Relaxed structures from a DFT study of an O vacancy near the interface of SiO2 on Si0.5Ge0.5(001) strained to Si

They can include metastable forms and reference structures, such as a clean host or a free molecule. Learned potentials proposed many of the starting structures, and made any amorphous part.

A periodic cell (Ge88H12O137Si178), relaxed in HSE06:
415
Lattice="10.8886 10.8886 0 -10.8886 10.8886 0 0.5626 0.159 30.5215" pbc="T T T"
O 2.87 8.156 0.137
O -8.045 8.15 0.153
O -2.513 2.667 0.263
O -2.52 13.556 0.271
Si 1.706 7.074 0.581
Si -6.962 9.299 0.643
Si 3.942 9.316 0.623
Si -6.465 15.023 0.6
Si 4.398 15.019 0.603
Si 1.671 17.97 0.614
Si -3.365 7.361 0.743
Si -1.727 9.144 0.7
Si -9.569 12.102 0.712
Si 1.332 12.149 0.718
Si -1.743 19.981 0.744
Si -1.44 3.776 0.845
Si -3.608 12.424 0.781
Si 7.285 12.419 0.753
Si -3.377 18.21 0.759
Si -1.436 14.65 0.867
Si 2.834 5.395 1.853
Ge -5.26 8.208 1.936
Ge 0.136 8.234 1.937
Ge 5.628 8.213 1.931
Si 2.805 16.271 1.858
Si -2.572 5.501 1.991
Si -8.082 10.859 2.019
Si 2.81 10.869 2.002
Ge 5.712 13.67 2.033
Si -2.567 16.374 2.014
Ge 0.127 19.12 1.992
Si -2.598 10.813 2.121
Si 8.288 10.813 2.11
Ge -5.18 13.671 2.052
Ge 0.117 2.624 2.171
Ge 0.105 13.5 2.205
Ge 4.214 6.762 3.307
Ge 4.207 17.641 3.301
Si 1.554 4.077 3.372
Ge -1.172 6.8 3.417
Si -9.4 9.544 3.445
Si 1.492 9.54 3.417
Ge -6.678 12.269 3.367
Ge 4.215 12.272 3.358
Si 1.542 14.962 3.392
Ge -1.177 17.674 3.448
Si -3.875 4.154 3.451
Si -4.005 9.54 3.471
Si 6.886 9.542 3.469
Si -3.873 15.034 3.47
Ge -1.273 12.141 3.582
Ge 9.626 12.151 3.556
Si -8.011 8.164 4.748
Si 2.875 8.17 4.742
Si -2.573 2.764 4.843
Ge 0.187 5.394 4.825
Si -2.583 8.188 4.794
Si 2.887 13.647 4.796
Si -8.005 13.651 4.795
Ge -5.325 16.32 4.83
Ge 5.56 16.314 4.824
Si -2.588 19.078 4.802
Ge 0.154 10.791 4.928
Ge -5.349 10.889 4.862
Ge 5.539 10.891 4.856
Si -2.578 13.646 4.865
Ge 0.183 16.274 4.851
Ge 0.147 21.697 4.933
Si -1.219 4.071 6.233
Ge -3.913 6.812 6.219
Ge 1.573 6.802 6.211
Si -6.729 9.508 6.209
Si 4.158 9.511 6.207
Ge -9.339 12.265 6.231
Ge 1.551 12.257 6.228
Ge 6.966 12.274 6.241
Si -6.693 14.975 6.231
Si 4.196 14.972 6.232
Ge -3.914 17.704 6.23
Ge 1.575 17.69 6.221
Si -1.277 9.48 6.271
Ge -3.929 12.268 6.254
Si -1.223 14.952 6.252
Si -1.279 20.375 6.271
Si -2.576 5.4 7.614
Si 2.877 5.418 7.647
Ge -5.314 8.208 7.626
Ge 0.147 8.157 7.633
Ge 5.571 8.212 7.629
Si -8.039 10.846 7.628
Si 2.85 10.845 7.63
Si -2.592 10.858 7.65
Si 8.294 10.864 7.648
Ge 5.584 13.656 7.647
Si -2.578 16.29 7.623
Ge 0.146 19.051 7.634
Ge 0.152 2.745 7.657
Ge 0.155 13.623 7.661
Ge -5.31 13.657 7.651
Si 2.88 16.304 7.651
Si 1.548 4.075 9.047
Ge -1.239 6.763 9.033
Si -3.938 9.538 9.047
Si 1.513 9.516 9.034
Si 6.95 9.543 9.047
Ge -6.707 12.247 9.018
Ge 4.185 12.248 9.016
Si -3.902 14.974 9.049
Si 1.55 14.96 9.048
Si 6.991 14.974 9.045
Ge -1.237 17.656 9.035
Si 1.514 20.408 9.035
Ge 4.203 6.813 9.064
Ge -1.255 12.238 9.07
Ge 9.633 12.244 9.067
Ge 4.208 17.7 9.065
Si 2.881 2.742 10.448
Si -2.592 8.165 10.398
Si 8.297 8.169 10.398
Ge -5.328 10.891 10.445
Ge 5.56 10.893 10.447
Si 2.886 13.63 10.448
Ge 0.153 5.383 10.453
Si 2.846 8.208 10.458
Ge 0.144 10.835 10.466
Si -2.59 13.642 10.476
Si 8.299 13.644 10.477
Ge -5.276 16.305 10.463
Ge 0.155 16.271 10.45
Ge 5.617 16.303 10.462
Si 2.848 19.097 10.456
Ge 0.144 21.73 10.464
Si -1.289 9.481 11.809
Si 9.602 9.486 11.809
Si -6.724 9.578 11.847
Si 4.164 9.579 11.847
Ge 1.565 12.235 11.849
Si -1.228 4.071 11.876
Si 4.222 4.073 11.854
Ge -3.879 6.807 11.872
Ge 1.541 6.775 11.858
Ge -9.326 12.237 11.853
Ge -3.973 12.287 11.884
Ge 6.916 12.289 11.886
Si -1.228 14.96 11.872
Si 4.227 14.963 11.856
Ge -3.881 17.698 11.868
Ge 1.544 17.663 11.856
Ge 0.066 8.121 13.216
Ge -5.314 8.244 13.19
Ge 5.573 8.244 13.188
Si -2.657 10.799 13.176
Si 8.232 10.801 13.177
Ge 0.176 13.612 13.245
Ge 0.071 19.011 13.213
Ge 0.174 2.723 13.252
Si -2.542 5.413 13.29
Si 2.919 5.404 13.259
Si -8.02 10.887 13.326
Si 2.869 10.887 13.325
Si -2.543 16.303 13.284
Si 2.923 16.296 13.259
Ge -5.339 13.683 13.372
Ge 5.552 13.685 13.378
Ge -1.273 12.138 14.501
Ge 9.613 12.137 14.507
Si 1.591 4.062 14.642
Ge 4.261 6.855 14.625
Si 1.463 9.451 14.557
Si 1.593 14.95 14.635
Ge 4.264 17.746 14.63
Si 1.468 20.335 14.561
Si -3.977 9.534 14.657
Si 6.91 9.534 14.655
Si -3.872 15.035 14.729
Si 7.019 15.036 14.738
Ge -1.249 6.78 14.765
Ge -6.724 12.285 14.831
Ge 4.164 12.284 14.832
Ge -1.25 17.672 14.758
Si 0.052 10.725 15.868
Si -2.515 13.548 15.947
Si 0.053 21.608 15.867
Si 2.799 8.171 15.974
Si 8.373 13.545 15.959
Si 2.81 19.065 15.987
Ge 0.249 5.377 16.078
Ge -5.067 5.72 16.12
Ge 5.818 5.715 16.112
Si -2.64 8.234 16.08
Si 8.247 8.232 16.077
Ge 0.251 16.269 16.065
Si 3.006 2.992 16.225
Ge -5.265 10.88 16.171
Ge 5.621 10.877 16.171
Si 3.003 13.882 16.222
O 1.081 0.871 16.601
O 1.072 11.767 16.61
Si -0.807 3.604 17.233
Si -0.815 14.506 17.221
Si 4.228 4.605 17.349
Si 4.23 15.491 17.348
Si 1.827 6.578 17.391
Si -6.89 9.606 17.383
Si 3.986 9.599 17.365
Si 9.43 9.745 17.355
Si -1.459 9.751 17.354
Si -3.568 12.059 17.404
Si 7.317 12.051 17.41
Si 1.83 17.462 17.385
Si 0.801 1.998 17.73
O 2.289 2.655 17.715
Si 0.791 12.903 17.73
O 2.282 13.555 17.713
Ge -3.942 7.183 17.791
Ge 6.942 7.174 17.782
O 3.07 5.64 17.902
O -2.469 10.939 17.894
O 8.419 10.932 17.897
O 3.07 16.524 17.901
H 3.076 10.56 18.044
H -7.804 10.57 18.053
H -1.237 4.014 18.58
O -5.866 14.865 18.62
H -1.261 14.92 18.562
O 5.022 14.854 18.618
O 1.106 7.208 18.706
O -0.896 8.952 18.67
O -4.071 12.911 18.7
O 6.811 12.899 18.709
O 1.097 18.079 18.699
O -0.899 19.83 18.67
Si 5.341 8.549 18.901
Si -5.526 8.569 18.926
O 0.331 1.222 19.068
O 0.309 12.144 19.073
O -3.334 4.472 19.406
Si -0.249 7.677 19.439
Si -4.569 14.29 19.379
Si 6.328 14.292 19.372
O -3.348 15.363 19.447
Si -0.254 18.551 19.435
O -1.284 6.418 19.478
O -1.295 17.3 19.484
Si -2.86 6.016 19.662
O 5.939 9.844 19.736
Si -2.875 16.913 19.669
O -4.917 9.854 19.771
O -6.094 7.541 20.078
O 4.769 7.528 20.058
Si 0.019 1.243 20.649
Si 0.041 12.158 20.661
O 0.157 8.17 20.923
O -5.063 13.968 20.865
O 5.854 14.007 20.872
O 0.171 19.039 20.915
O 9.316 12.063 20.996
O -1.541 12.107 21.054
O 0.629 2.619 21.2
Si 5.63 10.417 21.224
O 0.684 13.52 21.204
O -3.116 6.286 21.255
Si -5.216 10.417 21.266
O -10.205 10.787 21.276
O 0.708 10.801 21.258
O -6.243 11.659 21.309
O 4.649 11.694 21.26
O -3.145 17.227 21.252
O 3.224 2.952 21.459
O 3.268 13.874 21.52
Si -6.271 7.675 21.686
Si 4.569 7.684 21.661
Si -6.208 13.225 21.717
Si 4.724 13.241 21.726
O 1.59 4.969 21.922
Si 0.053 9.46 21.89
O -3.832 10.94 21.892
O 7.024 10.896 21.856
O 1.619 15.882 21.92
Si 0.026 20.323 21.883
O 3.048 7.264 22.002
O 3.092 18.172 22.036
Si 1.773 3.348 22.064
O -5.893 9.199 22.101
O 4.903 9.224 22.051
O 9.328 9.693 22.098
Si 8.583 11.127 22.109
Si 1.803 14.264 22.087
O -1.524 9.738 22.154
Si -2.273 11.171 22.167
O -5.313 6.674 22.505
O 5.547 6.729 22.509
Si -3.824 6.088 22.703
Si -3.863 17.001 22.691
Si 2.328 6.082 22.833
Si 2.368 16.977 22.844
O -3.941 15.432 23.098
O -3.869 4.534 23.176
O 0.795 9.176 23.286
O -5.755 13.449 23.254
O 5.227 13.406 23.255
O 0.725 20.031 23.297
O 1.555 2.812 23.566
O 3.468 5.264 23.632
O -2.106 11.849 23.619
O 8.753 11.812 23.553
O 1.548 13.749 23.593
O 3.501 16.129 23.626
O 1.34 6.711 23.935
O -3.1 6.945 23.872
O -3.137 17.78 23.909
O 1.385 17.593 23.955
Si -4.733 14.401 24.07
Si 6.221 14.355 24.11
H 2.007 3.224 24.307
H 1.966 14.188 24.337
Si 0.698 8.09 24.473
Si 0.665 18.937 24.478
O -0.827 7.785 24.826
O -0.84 18.552 24.831
O -3.746 13.447 24.902
Si 8.11 12.045 25.006
Si -2.793 12.157 25.04
O 7.196 13.38 24.95
Si 3.908 5.119 25.166
Si -2.263 7.224 25.226
O 5.349 15.208 25.173
O -5.553 15.273 25.156
Si 3.961 16.018 25.158
Si -2.271 17.994 25.261
O 7.262 10.717 25.438
O -3.634 10.84 25.506
O 2.752 4.178 25.812
O 1.438 8.648 25.777
O 4.135 17.485 25.789
O 1.368 19.535 25.782
O 4.013 6.556 25.873
O 2.763 15.175 25.857
O -2.12 5.82 26.034
O 9.335 12.315 26.022
O -2.11 16.555 26.018
O -1.63 12.576 26.08
O 7.97 8.252 26.223
O -2.924 8.363 26.177
O 5.471 8.785 26.225
O -5.424 8.866 26.236
Si 6.928 9.481 26.441
H -8.034 10.603 26.379
H 2.928 10.602 26.386
Si -3.971 9.567 26.457
O 0.778 2.655 26.66
O 0.705 13.808 26.745
Si 4.576 7.63 26.944
Si -6.305 7.673 26.909
Si -8.722 9.436 26.939
Si 2.2 9.46 26.949
Si -0.715 2.215 27.143
Si 2.05 3.533 27.114
Si -0.81 13.381 27.222
Si 2.089 14.522 27.168
Si -1.809 15.803 27.444
O -1.498 3.6 27.486
Si -1.882 5.179 27.5
O -7.62 8.381 27.535
O 3.293 8.403 27.585
O -7.751 13.476 27.838
O 3.163 13.492 27.798
O 6.939 10.137 27.932
O -5.577 14.994 27.893
O 5.331 15.038 27.904
O -5.448 6.834 28.009
O 5.51 6.768 27.978
O 1.102 10.045 28.002
O -3.942 10.151 27.973
O 1.643 4.74 28.093
O -0.615 16.712 28.129
O 1.124 20.833 28.07
O -0.668 6.017 28.202
O 5.422 12.33 28.234
O 1.824 15.689 28.245
O -3.254 5.351 28.331
O -5.495 12.312 28.268
O -3.198 16.003 28.288
O 10.366 12.051 28.367
O -0.542 12.207 28.358
Si -6.304 13.685 28.517
Si 4.611 13.702 28.492
Si -4.779 16.253 28.551
Si 6.049 16.335 28.584
Si 0.144 10.874 29.021
Si -4.715 11.105 29.025
Si 6.189 11.109 28.987
Si 0.615 5.514 29.061
Si 11.038 10.748 29.076
Si 0.643 16.38 29.099
O 9.934 9.725 29.688
O -0.948 9.844 29.662
O 1.448 6.699 29.775
H -3.115 7.261 29.843
O -5.782 10.204 29.844
O 5.12 10.222 29.823
O 1.337 17.636 29.838
H -3.091 18.098 29.851
O -3.643 11.809 29.997
O 7.271 11.801 29.961
O 0.042 4.468 30.136
O -6.458 14.021 30.095
O 4.46 14.014 30.074
H 2.482 2.252 30.235
O 0.059 15.312 30.151
O -5.053 16.218 30.158
O 5.768 16.267 30.185
O 0.999 11.305 30.316
H 2.509 13.26 30.32
O -9.937 11.211 30.393
